Relaxed structures: Fm-3m RbCl(110) on P63/mmc BaAgSb(10-12)

2 cells of RbCl(110) on 1 of BaAgSb(10-12), with [1-10] along [1-210]; the film is strained by +4.5% and −5.0% in the plane and −0.6% along its normal. The learned potential PET-MAD placed the film on the substrate, for up to three pairs of terminations. DFT then relaxed up to 6 Å on each side of the interface, with the rest of the substrate held and the rest of the film rigid, and the same atoms of each slab alone.

The interface (16 Ag, 16 Ba, 16 Cl, 16 Rb and 16 Sb atoms), relaxed in r2SCAN+rVV10:
80
Lattice="4.8441 0 0 0 12.4575 0 0 0 56" pbc="T T F"
Sb 0.006 7.747 7.455
Ag 2.424 1.588 7.704
Ba 2.424 5.281 7.762
Ba 0.002 11.232 7.943
Sb 0.002 2.489 8.287
Ag 2.429 8.707 8.41
Ag 0.003 4.399 10.385
Sb 2.424 10.691 10.421
Ba 2.421 1.774 11.036
Ba 0.001 7.975 10.958
Sb 2.423 5.298 11.472
Ag 0.004 11.579 11.497
Sb 0 0.974 13.553
Ag 2.422 7.203 13.553
Ba 0 4.559 14.07
Ba 2.422 10.788 14.07
Ag 2.422 1.916 14.587
Sb 0 8.144 14.587
Sb 2.422 3.799 16.654
Ag 0 10.028 16.654
Ba 0 1.156 17.171
Ba 2.422 7.385 17.171
Ag 0 4.741 17.688
Sb 2.422 10.97 17.688
Ag 2.422 0.396 19.755
Sb 0 6.625 19.755
Ba 2.422 3.981 20.272
Ba 0 10.21 20.272
Sb 0 1.338 20.789
Ag 2.422 7.566 20.789
Ag 0 3.221 22.856
Sb 2.422 9.45 22.856
Ba 2.422 0.578 23.373
Ba 0 6.807 23.373
Sb 2.422 4.163 23.89
Ag 0 10.392 23.89
Ag 2.42 5.987 26.024
Sb 4.842 12.278 25.983
Ba 4.843 3.324 26.328
Ba 2.419 9.585 26.497
Ag 2.42 0.75 27.095
Sb 4.841 6.812 27.109
Ag 4.838 8.908 29.006
Sb 2.42 2.646 29.262
Ag 4.842 3.757 29.447
Ba 2.418 6.389 29.734
Ba 4.84 12.388 29.71
Sb 2.415 9.89 29.966
Cl 4.839 6.152 32.025
Rb 4.794 3.055 32.699
Rb 4.826 9.327 32.695
Cl 4.821 0.006 32.799
Rb 2.385 6.202 34.748
Cl 2.381 3.116 34.878
Rb 2.396 12.398 34.864
Cl 2.396 9.259 34.955
Rb 4.812 3.074 37.119
Cl 4.812 6.188 37.119
Rb 4.812 9.302 37.119
Cl 4.812 12.417 37.119
Cl 2.39 3.074 39.422
Rb 2.39 6.188 39.422
Cl 2.39 9.302 39.422
Rb 2.39 12.417 39.422
Rb 4.812 3.074 41.726
Cl 4.812 6.188 41.726
Rb 4.812 9.302 41.726
Cl 4.812 12.417 41.726
Cl 2.39 3.074 44.029
Rb 2.39 6.188 44.029
Cl 2.39 9.302 44.029
Rb 2.39 12.417 44.029
Rb 4.818 3.077 46.323
Rb 4.818 9.306 46.323
Cl 4.809 6.193 46.359
Cl 4.809 12.421 46.359
Cl 2.399 3.075 48.495
Rb 2.385 6.188 48.494
Cl 2.399 9.303 48.495
Rb 2.385 12.417 48.494

The strained slab of Fm-3m RbCl(110) alone (16 Cl and 16 Rb atoms), relaxed in r2SCAN+rVV10:
32
Lattice="4.8441 0 0 0 12.4575 0 0 0 30.24" pbc="T T F"
Rb 4.795 3.085 7.229
Cl 4.812 6.196 7.194
Rb 4.808 9.311 7.229
Cl 4.814 12.426 7.202
Cl 2.378 3.089 9.361
Rb 2.387 6.203 9.362
Cl 2.385 9.319 9.359
Rb 2.388 12.433 9.379
Rb 4.806 3.095 11.671
Cl 4.806 6.209 11.671
Rb 4.806 9.323 11.671
Cl 4.806 12.438 11.671
Cl 2.384 3.095 13.974
Rb 2.384 6.209 13.974
Cl 2.384 9.323 13.974
Rb 2.384 12.438 13.974
Rb 4.806 3.095 16.277
Cl 4.806 6.209 16.277
Rb 4.806 9.323 16.277
Cl 4.806 12.438 16.277
Cl 2.384 3.095 18.581
Rb 2.384 6.209 18.581
Cl 2.384 9.323 18.581
Rb 2.384 12.438 18.581
Rb 4.812 3.098 20.875
Cl 4.803 6.214 20.911
Rb 4.812 9.327 20.875
Cl 4.803 12.442 20.911
Cl 2.393 3.096 23.046
Rb 2.38 6.209 23.046
Cl 2.393 9.324 23.046
Rb 2.38 12.438 23.046
